Relaxed structures from a DFT study of these cases:
- RuO4 adsorbed on a full inhibitor layer of benzotriazole (bound by benzotriazole → C6H4N3* + ½ H2; 4.7 per nm²) on bare Cu(111)
- the reaction [C6H3N3]H* + RuO4 → [C6H3N3]ORuO2(OH)* at a full inhibitor layer of benzotriazole (bound by benzotriazole → C6H4N3* + ½ H2; 4.7 per nm²) on bare Cu(111)
- the reaction RuO4 → RuO3* + O* at a full inhibitor layer of benzotriazole (bound by benzotriazole → C6H4N3* + ½ H2; 4.7 per nm²) on bare Cu(111)
- the reaction RuO4 → RuO4* (between the inhibitors) at a full inhibitor layer of benzotriazole (bound by benzotriazole → C6H4N3* + ½ H2; 4.7 per nm²) on bare Cu(111)
- RuO4 adsorbed on a full inhibitor layer of benzotriazole (bound by benzotriazole → C6H4N3* + ½ H2; 4.7 per nm²), less one molecule per cell, on bare Cu(111)
- the reaction RuO4 → RuO3* + O* at a full inhibitor layer of benzotriazole (bound by benzotriazole → C6H4N3* + ½ H2; 4.7 per nm²), less one molecule per cell, on bare Cu(111)
- the reaction RuO4 → RuO4* (between the inhibitors) at a full inhibitor layer of benzotriazole (bound by benzotriazole → C6H4N3* + ½ H2; 4.7 per nm²), less one molecule per cell, on bare Cu(111)

They can include metastable forms and reference structures, such as a clean host or a free molecule. Learned potentials proposed many of the starting structures, and made any amorphous part.

A slab (C42Cu108H28N21O4Ru), relaxed in r2SCAN+rVV10 with the first 54 atoms held:
204
Lattice="13.0813 0 0 -6.5407 11.3288 0 0 0 30" pbc="T T F"
Cu 2.907 0 6
Cu 7.267 0 6
Cu 11.628 0 6
Cu 0.727 1.259 6
Cu 5.087 1.259 6
Cu 9.448 1.259 6
Cu -1.454 2.518 6
Cu 2.907 2.518 6
Cu 7.267 2.518 6
Cu 0.727 3.776 6
Cu 5.087 3.776 6
Cu 9.448 3.776 6
Cu -1.454 5.035 6
Cu 2.907 5.035 6
Cu 7.267 5.035 6
Cu -3.634 6.294 6
Cu 0.727 6.294 6
Cu 5.087 6.294 6
Cu -1.454 7.553 6
Cu 2.907 7.553 6
Cu 7.267 7.553 6
Cu -3.634 8.811 6
Cu 0.727 8.811 6
Cu 5.087 8.811 6
Cu -5.814 10.07 6
Cu -1.453 10.07 6
Cu 2.907 10.07 6
Cu 1.454 0 8.056
Cu 5.814 0 8.056
Cu 10.174 0 8.056
Cu -0.727 1.259 8.056
Cu 3.634 1.259 8.056
Cu 7.994 1.259 8.056
Cu 1.454 2.518 8.056
Cu 5.814 2.518 8.056
Cu 10.174 2.518 8.056
Cu -0.727 3.776 8.056
Cu 3.634 3.776 8.056
Cu 7.994 3.776 8.056
Cu -2.907 5.035 8.056
Cu 1.454 5.035 8.056
Cu 5.814 5.035 8.056
Cu -0.727 6.294 8.056
Cu 3.634 6.294 8.056
Cu 7.994 6.294 8.056
Cu -2.907 7.553 8.056
Cu 1.454 7.553 8.056
Cu 5.814 7.553 8.056
Cu -5.087 8.811 8.056
Cu -0.727 8.811 8.056
Cu 3.634 8.811 8.056
Cu -2.907 10.07 8.056
Cu 1.454 10.07 8.056
Cu 5.814 10.07 8.056
Cu 4.336 0.003 10.141
Cu 6.522 1.225 10.11
Cu 10.916 1.245 10.11
Cu 2.174 1.264 10.107
Cu -0.013 2.483 10.12
Cu 4.365 2.503 10.144
Cu 8.705 2.51 10.086
Cu 2.175 3.768 10.08
Cu 6.529 3.763 10.072
Cu 4.361 5.006 10.104
Cu 8.73 5.022 10.094
Cu -2.201 6.258 10.089
Cu 2.151 6.289 10.102
Cu 6.545 6.305 10.106
Cu 0.003 7.522 10.112
Cu 4.329 7.537 10.072
Cu -2.205 8.792 10.079
Cu 2.165 8.794 10.14
Cu 6.542 8.775 10.095
Cu 0.006 10.049 10.092
Cu -4.358 10.059 10.101
Cu 4.328 10.063 10.117
Cu 2.174 11.304 10.071
Cu 6.531 11.306 10.099
Cu 10.907 3.743 10.168
Cu -0.035 5.033 10.151
Cu 8.712 7.536 10.157
Cu 9.45 1.255 12.04
Cu 7.296 0.031 12.123
Cu 0.704 1.182 12.14
Cu 7.233 2.511 12.088
Cu 2.931 2.631 12.128
Cu 9.35 3.678 12.132
Cu 0.718 3.756 12.083
Cu 2.924 5.056 12.077
Cu 7.266 5.053 12.062
Cu 5.094 6.299 12.084
Cu -1.476 7.527 12.055
Cu 2.971 7.566 12.144
Cu 0.633 8.692 12.145
Cu 5.08 8.774 12.08
Cu -1.455 10.038 12.072
Cu 7.24 9.995 12.071
Cu 5.055 11.211 12.145
Cu 5.077 1.148 12.203
Cu -1.425 2.536 12.243
Cu 5.12 3.861 12.184
Cu 0.689 6.199 12.238
Cu -3.625 6.297 12.158
Cu -3.569 8.838 12.162
Cu 2.876 10.076 12.194
Cu -3.673 11.316 12.179
Cu -1.476 5.052 12.252
Cu 7.211 7.502 12.293
N 1.941 0.86 13.828
N 1.516 10.566 13.819
N 2.426 2.141 13.936
N 5.636 3.159 13.937
N 9.52 4.32 13.943
N -2.653 5.355 13.93
N 11.654 0.436 13.987
N 5.478 1.803 14.014
N 2.64 7.005 13.965
N -4.068 8.627 14.008
N 0.82 9.383 13.961
N 11.914 1.776 14.056
N 1.488 6.285 14.057
N 7.86 7.907 14.126
H 9.158 1.667 14.902
N 1.675 0.317 14.996
N 9.033 4.069 15.115
H 6.038 5.761 15.117
H 4.834 8.484 15.097
H -1.928 10.227 15.07
C 1.68 11.046 15.087
N 5.057 11.18 15.145
N 5.568 1.349 15.23
C 5.834 3.59 15.208
C -2.557 5.758 15.235
C 3.031 7.267 15.233
N 0.563 9.091 15.191
C 2.47 2.412 15.254
N 1.134 6.05 15.289
H -1.048 7.328 15.326
C -3.709 8.986 15.258
C -1.035 2.051 15.38
H 3.211 4.44 15.442
N 7.469 7.78 15.363
C 8.765 0.903 15.564
H -0.453 4.147 15.562
C 5.997 4.873 15.737
C 4.107 8.001 15.738
C -2.651 9.766 15.733
C 2.012 1.247 15.92
C -1.738 6.694 15.866
C 1.095 10.097 15.948
C 5.79 2.439 16.023
C 2.866 3.554 15.956
C 9.637 4.943 15.971
C 11.825 0.83 16.062
C -0.719 3.227 16.069
C 2.067 6.661 16.072
C -4.69 8.443 16.118
C 8.751 1.08 16.93
C 6.116 4.959 17.106
C 4.185 8.099 17.108
C -2.601 9.961 17.093
C -1.825 6.754 17.241
C 1.982 1.186 17.321
H 9.16 1.994 17.342
C 2.828 3.475 17.327
C 1.111 10.273 17.335
C 5.917 2.544 17.412
C -0.717 3.144 17.445
C 9.529 5.045 17.361
C 11.817 0.77 17.459
C 2.164 6.775 17.464
C -4.617 8.643 17.501
H 5.003 8.656 17.547
H -1.811 10.581 17.502
H 6.24 5.934 17.564
C 8.23 0.105 17.806
H 1.623 0.305 17.834
H -1.196 7.461 17.769
C 6.08 3.81 17.932
H 3.145 4.329 17.91
H 8.837 4.422 17.911
H 5.868 1.666 18.042
C 2.406 2.303 17.999
H -0.47 4.029 18.018
C -2.723 5.953 17.979
C 3.23 7.496 17.961
C -3.562 9.4 17.966
H 0.696 9.525 17.998
H 5.056 11.176 17.979
C -1.01 1.943 18.132
H 1.426 6.318 18.112
H 7.728 8.215 18.173
H 8.283 0.281 18.874
H 6.167 3.94 19.005
H 3.346 7.622 19.031
H -3.48 9.593 19.029
H 2.395 2.3 19.083
H -2.759 6.064 19.056
H -1 1.942 19.216
O 7.021 10.466 19.817
O 6.104 7.852 19.919
O 4.304 9.96 20.036
Ru 5.854 9.434 20.505
O 5.99 9.454 22.193

A slab (C42Cu108H28N21O4Ru), relaxed in r2SCAN+rVV10 with the first 54 atoms held:
204
Lattice="13.0813 0 0 -6.5407 11.3288 0 0 0 30" pbc="T T F"
Cu 2.907 0 6
Cu 7.267 0 6
Cu 11.628 0 6
Cu 0.727 1.259 6
Cu 5.087 1.259 6
Cu 9.448 1.259 6
Cu -1.454 2.518 6
Cu 2.907 2.518 6
Cu 7.267 2.518 6
Cu 0.727 3.776 6
Cu 5.087 3.776 6
Cu 9.448 3.776 6
Cu -1.454 5.035 6
Cu 2.907 5.035 6
Cu 7.267 5.035 6
Cu -3.634 6.294 6
Cu 0.727 6.294 6
Cu 5.087 6.294 6
Cu -1.454 7.553 6
Cu 2.907 7.553 6
Cu 7.267 7.553 6
Cu -3.634 8.811 6
Cu 0.727 8.811 6
Cu 5.087 8.811 6
Cu -5.814 10.07 6
Cu -1.453 10.07 6
Cu 2.907 10.07 6
Cu 1.454 0 8.056
Cu 5.814 0 8.056
Cu 10.174 0 8.056
Cu -0.727 1.259 8.056
Cu 3.634 1.259 8.056
Cu 7.994 1.259 8.056
Cu 1.454 2.518 8.056
Cu 5.814 2.518 8.056
Cu 10.174 2.518 8.056
Cu -0.727 3.776 8.056
Cu 3.634 3.776 8.056
Cu 7.994 3.776 8.056
Cu -2.907 5.035 8.056
Cu 1.454 5.035 8.056
Cu 5.814 5.035 8.056
Cu -0.727 6.294 8.056
Cu 3.634 6.294 8.056
Cu 7.994 6.294 8.056
Cu -2.907 7.553 8.056
Cu 1.454 7.553 8.056
Cu 5.814 7.553 8.056
Cu -5.087 8.811 8.056
Cu -0.727 8.811 8.056
Cu 3.634 8.811 8.056
Cu -2.907 10.07 8.056
Cu 1.454 10.07 8.056
Cu 5.814 10.07 8.056
Cu 4.336 0.005 10.143
Cu 6.523 1.228 10.111
Cu 10.917 1.247 10.111
Cu 2.174 1.265 10.109
Cu -0.011 2.485 10.121
Cu 4.366 2.506 10.144
Cu 8.705 2.512 10.087
Cu 2.175 3.771 10.079
Cu 6.53 3.766 10.073
Cu 4.362 5.008 10.105
Cu 8.73 5.024 10.097
Cu -2.2 6.261 10.091
Cu 2.152 6.292 10.103
Cu 6.545 6.308 10.107
Cu 0.003 7.524 10.112
Cu 4.329 7.539 10.074
Cu -2.204 8.794 10.081
Cu 2.166 8.796 10.143
Cu 6.542 8.778 10.095
Cu -4.357 10.061 10.104
Cu 0.006 10.051 10.092
Cu 4.328 10.065 10.12
Cu 2.175 11.306 10.073
Cu 6.532 11.308 10.1
Cu 10.907 3.745 10.168
Cu -0.035 5.035 10.151
Cu 8.714 7.539 10.161
Cu 9.451 1.258 12.04
Cu 7.297 0.034 12.125
Cu 0.706 1.185 12.144
Cu 7.234 2.514 12.091
Cu 2.93 2.634 12.125
Cu 9.351 3.68 12.132
Cu 0.718 3.76 12.083
Cu 2.925 5.058 12.077
Cu 7.266 5.055 12.062
Cu 5.094 6.301 12.087
Cu -1.476 7.53 12.057
Cu 0.633 8.698 12.144
Cu 5.079 8.777 12.082
Cu -1.455 10.041 12.075
Cu 7.24 9.998 12.071
Cu 5.057 11.214 12.148
Cu 5.078 1.15 12.204
Cu -1.424 2.538 12.243
Cu 5.12 3.863 12.186
Cu 0.688 6.203 12.237
Cu -3.624 6.3 12.164
Cu 2.972 7.568 12.151
Cu -3.567 8.842 12.17
Cu 2.877 10.079 12.202
Cu -3.674 11.32 12.185
Cu -1.477 5.054 12.254
Cu 7.21 7.505 12.288
N 1.945 0.87 13.84
N 1.522 10.565 13.824
N 2.426 2.153 13.934
N 5.639 3.16 13.938
N 9.518 4.318 13.946
N -2.665 5.362 13.934
N 11.663 0.439 13.992
N 5.477 1.805 14.018
N 2.629 7.019 13.976
N -4.079 8.637 14.016
N 0.807 9.393 13.96
N 11.916 1.78 14.058
N 1.477 6.298 14.059
N 7.848 7.918 14.121
H 9.189 1.65 14.921
N 1.684 0.337 15.014
N 9.036 4.06 15.117
H 6.043 5.764 15.113
H 4.81 8.505 15.126
H -1.947 10.232 15.106
C 1.678 11.045 15.094
N 5.564 1.353 15.235
C 2.474 2.437 15.25
C 5.837 3.593 15.209
C -2.572 5.764 15.24
C 3.007 7.286 15.247
N 0.53 9.107 15.187
N 5.072 11.185 15.152
N 1.11 6.067 15.288
H -1.078 7.348 15.334
C -3.732 8.994 15.271
C -1.029 2.058 15.381
H 3.21 4.468 15.414
N 7.444 7.79 15.354
C 8.777 0.893 15.577
H -0.46 4.158 15.557
C 6.001 4.877 15.735
C 4.077 8.023 15.76
C -2.679 9.771 15.759
C 2.023 1.277 15.929
C 2.869 3.587 15.938
C -1.761 6.706 15.873
C 1.069 10.105 15.949
C 5.788 2.444 16.026
C 9.631 4.937 15.975
C 11.837 0.838 16.066
C -0.719 3.237 16.067
C 2.035 6.682 16.078
C -4.723 8.45 16.119
C 8.751 1.07 16.943
C 6.118 4.966 17.104
C 4.139 8.128 17.131
C -2.643 9.963 17.12
C -1.85 6.764 17.248
C 1.999 1.229 17.33
C 2.836 3.521 17.31
C 1.072 10.281 17.336
H 9.17 1.977 17.36
C 5.913 2.551 17.415
C -0.712 3.157 17.443
C 9.523 5.035 17.365
C 11.833 0.781 17.463
C 2.117 6.802 17.471
C -4.666 8.648 17.504
H -1.857 10.58 17.54
H 6.243 5.942 17.559
H 4.949 8.69 17.577
C 8.205 0.103 17.814
H -1.23 7.477 17.777
H 1.645 0.352 17.854
C 6.077 3.819 17.932
H 3.153 4.382 17.885
H 8.838 4.403 17.914
H 5.86 1.675 18.047
C 2.421 2.355 17.995
H -0.469 4.045 18.014
C -2.739 5.952 17.985
C 3.176 7.527 17.976
C -3.615 9.402 17.982
H 0.637 9.54 17.994
H 5.076 11.187 17.985
C -0.998 1.957 18.133
H 1.372 6.346 18.113
H 7.671 8.221 18.166
H 8.249 0.278 18.882
H 6.162 3.951 19.005
H 3.279 7.659 19.046
H -3.543 9.592 19.046
H 2.416 2.362 19.079
H -2.777 6.061 19.062
H -0.985 1.958 19.217
O 6.074 7.89 19.945
O 7.006 10.5 19.863
O 4.286 10.005 20.036
Ru 5.825 9.471 20.532
O 5.932 9.488 22.222

A slab (C42Cu108H28N21O4Ru), relaxed in r2SCAN+rVV10 with the first 54 atoms held:
204
Lattice="13.0813 0 0 -6.5407 11.3288 0 0 0 30" pbc="T T F"
Cu 2.907 0 6
Cu 7.267 0 6
Cu 11.628 0 6
Cu 0.727 1.259 6
Cu 5.087 1.259 6
Cu 9.448 1.259 6
Cu -1.454 2.518 6
Cu 2.907 2.518 6
Cu 7.267 2.518 6
Cu 0.727 3.776 6
Cu 5.087 3.776 6
Cu 9.448 3.776 6
Cu -1.454 5.035 6
Cu 2.907 5.035 6
Cu 7.267 5.035 6
Cu -3.634 6.294 6
Cu 0.727 6.294 6
Cu 5.087 6.294 6
Cu -1.454 7.553 6
Cu 2.907 7.553 6
Cu 7.267 7.553 6
Cu -3.634 8.811 6
Cu 0.727 8.811 6
Cu 5.087 8.811 6
Cu -5.814 10.07 6
Cu -1.453 10.07 6
Cu 2.907 10.07 6
Cu 1.454 0 8.056
Cu 5.814 0 8.056
Cu 10.174 0 8.056
Cu -0.727 1.259 8.056
Cu 3.634 1.259 8.056
Cu 7.994 1.259 8.056
Cu 1.454 2.518 8.056
Cu 5.814 2.518 8.056
Cu 10.174 2.518 8.056
Cu -0.727 3.776 8.056
Cu 3.634 3.776 8.056
Cu 7.994 3.776 8.056
Cu -2.907 5.035 8.056
Cu 1.454 5.035 8.056
Cu 5.814 5.035 8.056
Cu -0.727 6.294 8.056
Cu 3.634 6.294 8.056
Cu 7.994 6.294 8.056
Cu -2.907 7.553 8.056
Cu 1.454 7.553 8.056
Cu 5.814 7.553 8.056
Cu -5.087 8.811 8.056
Cu -0.727 8.811 8.056
Cu 3.634 8.811 8.056
Cu -2.907 10.07 8.056
Cu 1.454 10.07 8.056
Cu 5.814 10.07 8.056
Cu 4.334 7.527 10.046
Cu 6.496 1.234 10.122
Cu 2.168 1.252 10.135
Cu 10.902 1.253 10.104
Cu -0.017 2.494 10.142
Cu 4.343 2.506 10.133
Cu 8.712 2.512 10.093
Cu 10.878 3.745 10.12
Cu 2.188 3.757 10.135
Cu 6.532 3.784 10.106
Cu 0.008 4.998 10.098
Cu 4.354 4.998 10.083
Cu 8.73 5.036 10.124
Cu -2.177 6.295 10.095
Cu 2.166 6.28 10.119
Cu 6.559 6.274 10.084
Cu 8.728 7.532 10.108
Cu 0.009 7.556 10.095
Cu -2.159 8.79 10.128
Cu 2.18 8.804 10.111
Cu 6.547 8.783 10.057
Cu -4.377 10.06 10.097
Cu -0.007 10.066 10.145
Cu 4.338 10.096 10.053
Cu -2.196 11.303 10.127
Cu 2.143 11.317 10.141
Cu 6.523 11.303 10.147
Cu 5.104 8.838 11.942
Cu 5.131 6.251 12.013
Cu 9.412 1.264 12.102
Cu 7.246 2.505 12.074
Cu -1.461 4.995 12.062
Cu 0.687 6.227 12.109
Cu 7.319 7.539 12.136
Cu -3.618 8.793 12.095
Cu 0.779 8.879 12.132
Cu 7.236 9.983 12.139
Cu 7.279 0.068 12.247
Cu 0.697 1.143 12.16
Cu 4.998 1.207 12.166
Cu 2.912 2.528 12.221
Cu -1.479 2.57 12.198
Cu 9.386 3.735 12.17
Cu 0.751 3.799 12.174
Cu 5.148 3.8 12.166
Cu 2.934 5.042 12.161
Cu 7.29 5.03 12.191
Cu -3.552 6.36 12.17
Cu -1.407 7.522 12.182
Cu 2.837 7.554 12.177
Cu -1.521 10.007 12.18
Cu 2.893 10.104 12.165
Cu -3.689 11.255 12.154
Cu 5.037 11.304 12.166
O 3.716 6.287 13.471
O 3.94 8.901 13.453
O 6.403 6.593 13.592
N -0.218 7.118 13.831
N 4.438 1.979 13.948
N 1.508 3.049 13.877
N 8.879 4.498 13.935
N 0.788 8.041 13.941
N 11.107 0.581 13.997
N 1.042 1.755 13.978
N 11.223 1.94 14.024
N 5.047 3.199 14.033
N 9.364 5.767 14.028
N 7.337 9.423 14.041
N -1.005 10.304 14.032
N 0.046 11.16 14.076
Ru 4.979 7.582 14.388
N -4.7 10.026 14.578
N 6.469 8.958 14.95
N -0.59 6.622 14.994
N 4.13 1.472 15.113
N 8.504 4 15.087
H 2.515 5.479 15.086
N 10.994 0.05 15.184
N 0.89 1.362 15.192
C 1.669 3.479 15.166
N -1.433 9.941 15.205
C 11.221 2.291 15.329
C 9.3 6.096 15.337
C 1.073 8.126 15.259
C 6.822 0.066 15.391
C 5.143 3.474 15.355
H -1.507 4.44 15.413
H 8.397 1.557 15.498
H 6.12 5.389 15.536
H -2.908 8.084 15.538
H 2.715 9.547 15.475
C 2.145 4.672 15.708
C 0.173 7.248 15.917
C -4.9 9.991 15.917
C 7.725 0.906 16.043
C 1.272 2.402 15.987
C 4.564 2.374 16.033
C -1.677 3.521 15.966
C 8.757 4.971 16.001
C -3.357 7.232 16.036
O 4.562 7.358 16.019
C 2.015 8.884 15.97
C 11.069 1.087 16.058
C 5.653 4.567 16.053
C -0.653 10.605 16.102
C 6.969 9.308 16.165
H -3.248 11.091 16.728
C -4.148 10.54 16.958
C 2.176 4.75 17.084
C -1.691 3.502 17.341
C 0.155 7.15 17.316
C 2.001 8.743 17.337
C 7.673 0.907 17.421
C 4.508 2.339 17.431
C 1.289 2.503 17.379
C 5.556 4.531 17.425
C 8.619 4.952 17.395
C -3.5 7.191 17.404
C 11.055 1.089 17.458
H 2.573 5.646 17.541
C 6.487 9.134 17.468
C -0.681 10.608 17.499
H 5.561 8.607 17.652
H -0.55 6.499 17.816
C 1.732 3.695 17.907
H 8.222 4.08 17.897
H -1.547 4.428 17.882
H 2.711 9.312 17.927
H 10.946 0.166 18.012
H 4.068 1.5 17.951
H 8.349 1.55 17.97
H 0.967 1.674 17.995
H 5.922 5.378 17.994
C 1.075 7.905 18.003
H -3.184 8.046 17.989
H -1.383 9.988 18.043
C 6.764 0.1 18.139
C 11.205 2.31 18.079
C 5.011 3.426 18.108
C 9.032 6.073 18.076
C -4.633 10.375 18.235
C 7.244 9.676 18.485
H 1.779 3.818 18.984
H 1.1 7.86 19.086
H -4.088 10.795 19.074
H 6.773 0.142 19.222
H 11.211 2.362 19.162
H 4.969 3.446 19.191
H 8.949 6.104 19.157
H 6.904 9.572 19.51

A slab (C42Cu108H28N21O4Ru, net moment 1 μB), relaxed in r2SCAN+rVV10 with the first 54 atoms held:
204
Lattice="13.0813 0 0 -6.5407 11.3288 0 0 0 30" pbc="T T F"
Cu 2.907 0 6
Cu 7.267 0 6
Cu 11.628 0 6
Cu 0.727 1.259 6
Cu 5.087 1.259 6
Cu 9.448 1.259 6
Cu -1.454 2.518 6
Cu 2.907 2.518 6
Cu 7.267 2.518 6
Cu 0.727 3.776 6
Cu 5.087 3.776 6
Cu 9.448 3.776 6
Cu -1.454 5.035 6
Cu 2.907 5.035 6
Cu 7.267 5.035 6
Cu -3.634 6.294 6
Cu 0.727 6.294 6
Cu 5.087 6.294 6
Cu -1.454 7.553 6
Cu 2.907 7.553 6
Cu 7.267 7.553 6
Cu -3.634 8.811 6
Cu 0.727 8.811 6
Cu 5.087 8.811 6
Cu -5.814 10.07 6
Cu -1.453 10.07 6
Cu 2.907 10.07 6
Cu 1.454 0 8.056
Cu 5.814 0 8.056
Cu 10.174 0 8.056
Cu -0.727 1.259 8.056
Cu 3.634 1.259 8.056
Cu 7.994 1.259 8.056
Cu 1.454 2.518 8.056
Cu 5.814 2.518 8.056
Cu 10.174 2.518 8.056
Cu -0.727 3.776 8.056
Cu 3.634 3.776 8.056
Cu 7.994 3.776 8.056
Cu -2.907 5.035 8.056
Cu 1.454 5.035 8.056
Cu 5.814 5.035 8.056
Cu -0.727 6.294 8.056
Cu 3.634 6.294 8.056
Cu 7.994 6.294 8.056
Cu -2.907 7.553 8.056
Cu 1.454 7.553 8.056
Cu 5.814 7.553 8.056
Cu -5.087 8.811 8.056
Cu -0.727 8.811 8.056
Cu 3.634 8.811 8.056
Cu -2.907 10.07 8.056
Cu 1.454 10.07 8.056
Cu 5.814 10.07 8.056
Cu 4.335 7.523 10.045
Cu 6.496 1.234 10.121
Cu 2.168 1.251 10.135
Cu 10.902 1.252 10.105
Cu -0.017 2.493 10.141
Cu 4.343 2.506 10.132
Cu 8.712 2.512 10.093
Cu 10.879 3.745 10.119
Cu 2.188 3.757 10.135
Cu 6.532 3.783 10.106
Cu 0.009 4.997 10.098
Cu 4.354 4.999 10.088
Cu 8.731 5.035 10.122
Cu -2.177 6.295 10.095
Cu 2.167 6.279 10.12
Cu 6.557 6.272 10.087
Cu 8.728 7.531 10.106
Cu 0.01 7.555 10.095
Cu -2.159 8.79 10.128
Cu 2.182 8.803 10.111
Cu 6.549 8.782 10.056
Cu -4.378 10.059 10.098
Cu -0.007 10.066 10.144
Cu 4.338 10.097 10.051
Cu -2.197 11.302 10.126
Cu 2.143 11.317 10.141
Cu 6.523 11.302 10.149
Cu 5.101 8.834 11.93
Cu 5.132 6.25 12.026
Cu 9.412 1.264 12.102
Cu 7.247 2.504 12.074
Cu -1.459 4.995 12.062
Cu 0.687 6.228 12.11
Cu 7.321 7.535 12.131
Cu -3.618 8.792 12.094
Cu 0.78 8.88 12.131
Cu 7.236 9.979 12.146
Cu 7.279 0.068 12.247
Cu 0.697 1.142 12.16
Cu 4.998 1.206 12.165
Cu 2.911 2.526 12.221
Cu -1.48 2.57 12.198
Cu 9.387 3.734 12.169
Cu 0.749 3.798 12.174
Cu 5.149 3.799 12.167
Cu 2.932 5.038 12.164
Cu 7.293 5.024 12.19
Cu -3.549 6.36 12.168
Cu -1.405 7.523 12.182
Cu 2.84 7.557 12.181
Cu -1.522 10.006 12.181
Cu 2.893 10.104 12.164
Cu -3.689 11.254 12.153
Cu 5.037 11.303 12.169
O 3.698 6.292 13.46
O 3.962 8.925 13.458
O 6.399 6.618 13.597
N -0.211 7.119 13.831
N 4.433 1.977 13.946
N 1.507 3.049 13.878
N 8.871 4.502 13.932
N 0.791 8.046 13.94
N 11.104 0.585 13.999
N 1.039 1.756 13.977
N 11.222 1.944 14.024
N 5.045 3.195 14.032
N 9.358 5.77 14.025
N -1.006 10.305 14.033
N 7.326 9.441 14.056
N 0.044 11.162 14.076
Ru 4.981 7.607 14.404
N -4.708 10.037 14.595
N -0.58 6.622 14.994
N 6.458 8.975 14.966
N 4.124 1.468 15.109
N 8.5 4.003 15.085
H 2.522 5.474 15.088
N 10.991 0.056 15.188
N 0.887 1.361 15.191
C 1.669 3.477 15.168
N -1.433 9.941 15.205
C 11.221 2.296 15.329
C 9.3 6.099 15.334
C 1.078 8.132 15.257
C 6.82 0.067 15.39
C 5.144 3.466 15.355
H -1.504 4.445 15.411
H 8.395 1.56 15.497
H 6.124 5.379 15.537
H -2.905 8.085 15.534
H 2.714 9.559 15.471
C 2.149 4.669 15.71
C 0.182 7.25 15.917
C -4.906 9.994 15.935
C 7.724 0.908 16.042
C 1.27 2.4 15.987
C 4.562 2.367 16.031
C -1.676 3.527 15.964
C 8.757 4.974 15.999
C -3.353 7.233 16.033
O 4.554 7.311 16.02
C 2.018 8.892 15.967
C 11.067 1.094 16.06
C 5.658 4.556 16.054
C -0.653 10.605 16.103
C 6.962 9.314 16.182
H -3.249 11.086 16.75
C -4.151 10.537 16.977
C 2.18 4.744 17.087
C -1.689 3.509 17.34
C 0.167 7.151 17.316
C 2.008 8.751 17.334
C 7.674 0.907 17.42
C 4.507 2.329 17.429
C 1.288 2.499 17.38
C 5.563 4.518 17.426
C 8.623 4.954 17.393
C -3.491 7.191 17.401
C 11.054 1.098 17.459
H 2.58 5.639 17.545
C 6.482 9.131 17.484
C -0.678 10.606 17.5
H 5.557 8.601 17.666
H -0.533 6.496 17.816
H 4.065 1.491 17.948
C 1.734 3.689 17.909
H 8.226 4.082 17.895
H -1.544 4.436 17.879
H 2.717 9.321 17.923
H 10.945 0.175 18.015
H 8.35 1.551 17.969
H 0.966 1.669 17.994
H 5.931 5.362 17.996
C 1.086 7.908 18.001
H -3.171 8.044 17.986
H -1.378 9.984 18.044
C 6.767 0.098 18.139
C 11.207 2.319 18.079
C 5.015 3.413 18.107
C 9.04 6.073 18.074
C -4.635 10.365 18.254
C 7.242 9.665 18.503
H 1.782 3.811 18.986
H 1.115 7.861 19.084
H -4.089 10.781 19.095
H 6.779 0.139 19.222
H 11.214 2.372 19.162
H 4.975 3.431 19.19
H 8.961 6.103 19.155
H 6.905 9.554 19.528
